Relaxed crystal structures

Nb3AuH2 (Ama2), relaxed in r2SCAN:
{"group": "Ama2", "cell": {"a": 5.383, "b": 7.581, "c": 7.513}, "sites": [["Nb", "4a", 0, 0, 0], ["Nb", "4b", 0.25, 0.1214, 0.347], ["Nb", "4b", 0.25, 0.3675, 0.1046], ["Au", "4b", 0.25, 0.2455, 0.7336], ["H", "4a", 0, 0, 0.4812], ["H", "4b", 0.25, 0.3764, 0.3616]]}

Nb4N3H2 (P-3m1), relaxed in r2SCAN:
{"group": "P-3m1", "cell": {"a": 2.987, "c": 11.314}, "sites": [["N", "1a", 0, 0, 0], ["Nb", "2d", "1/3", "2/3", 0.1236], ["N", "2c", 0, 0, 0.2448], ["Nb", "2d", "1/3", "2/3", 0.632], ["H", "2d", "1/3", "2/3", 0.4509]]}

Nb2C2H (P63/mmc), relaxed in r2SCAN:
{"group": "P6_3/mmc", "cell": {"a": 3.149, "c": 11.006}, "sites": [["Nb", "2a", 0, 0, 0], ["Nb", "2d", "1/3", "2/3", 0.75], ["C", "4f", "1/3", "2/3", 0.1187], ["H", "2b", 0, 0, 0.25]]}

Nb3Os5H2 (Cmmm), relaxed in r2SCAN:
{"group": "Cmmm", "cell": {"a": 8.131, "b": 7.856, "c": 4.011}, "sites": [["Nb", "2a", 0, 0, 0], ["Nb", "4h", 0.2761, 0, 0.5], ["Os", "2b", 0.5, 0, 0], ["Os", "4e", 0.25, 0.25, 0], ["Os", "4j", 0, 0.2429, 0.5], ["H", "4i", 0, 0.2615, 0]]}

Nb2NH (P63/mmc), relaxed in r2SCAN:
{"group": "P6_3/mmc", "cell": {"a": 2.963, "c": 10.973}, "sites": [["Nb", "4f", "1/3", "2/3", 0.1206], ["N", "2d", "1/3", "2/3", 0.75], ["H", "2a", 0, 0, 0]]}

Nb4ReN3H2 (P-6m2), relaxed in r2SCAN:
{"group": "P-6m2", "cell": {"a": 2.96, "c": 13.309}, "sites": [["Re", "1c", "1/3", "2/3", 0], ["H", "2i", "2/3", "1/3", 0.0871], ["Nb", "2g", 0, 0, 0.1765], ["N", "2h", "1/3", "2/3", 0.2857], ["Nb", "2g", 0, 0, 0.392], ["N", "1d", "1/3", "2/3", 0.5]]}

Nb4WN3H2 (P-6m2), relaxed in r2SCAN:
{"group": "P-6m2", "cell": {"a": 2.953, "c": 13.599}, "sites": [["W", "1c", "1/3", "2/3", 0], ["H", "2i", "2/3", "1/3", 0.0887], ["Nb", "2g", 0, 0, 0.1832], ["N", "2h", "1/3", "2/3", 0.2894], ["Nb", "2g", 0, 0, 0.3942], ["N", "1d", "1/3", "2/3", 0.5]]}

RuNb4N3H2 (P-6m2), relaxed in r2SCAN:
{"group": "P-6m2", "cell": {"a": 2.958, "c": 13.216}, "sites": [["Ru", "1c", "1/3", "2/3", 0], ["H", "2i", "2/3", "1/3", 0.0888], ["Nb", "2g", 0, 0, 0.1742], ["N", "2h", "1/3", "2/3", 0.2831], ["Nb", "2g", 0, 0, 0.3911], ["N", "1d", "1/3", "2/3", 0.5]]}

OsNb4N3H2 (P-6m2), relaxed in r2SCAN:
{"group": "P-6m2", "cell": {"a": 2.962, "c": 13.221}, "sites": [["Os", "1c", "1/3", "2/3", 0], ["H", "2i", "2/3", "1/3", 0.0954], ["Nb", "2g", 0, 0, 0.1743], ["N", "2h", "1/3", "2/3", 0.2831], ["Nb", "2g", 0, 0, 0.3913], ["N", "1d", "1/3", "2/3", 0.5]]}

OsNb4N3H2 (P63/mmc), no spin, relaxed in r2SCAN:
{"group": "P6_3/mmc", "cell": {"a": 2.959, "c": 26.501}, "sites": [["Os", "2a", 0, 0, 0], ["H", "4f", "2/3", "1/3", 0.045], ["Nb", "4f", "1/3", "2/3", 0.0874], ["N", "4e", 0, 0, 0.1417], ["Nb", "4f", "1/3", "2/3", 0.1957], ["N", "2b", 0, 0, 0.25]]}

OsNb4N3H2 (P-6m2), no spin, relaxed in r2SCAN:
{"group": "P-6m2", "cell": {"a": 2.948, "c": 13.707}, "sites": [["Os", "1e", "2/3", "1/3", 0], ["H", "2i", "2/3", "1/3", 0.1229], ["Nb", "2g", 0, 0, 0.1845], ["N", "2h", "1/3", "2/3", 0.2915], ["Nb", "2g", 0, 0, 0.3946], ["N", "1d", "1/3", "2/3", 0.5]]}
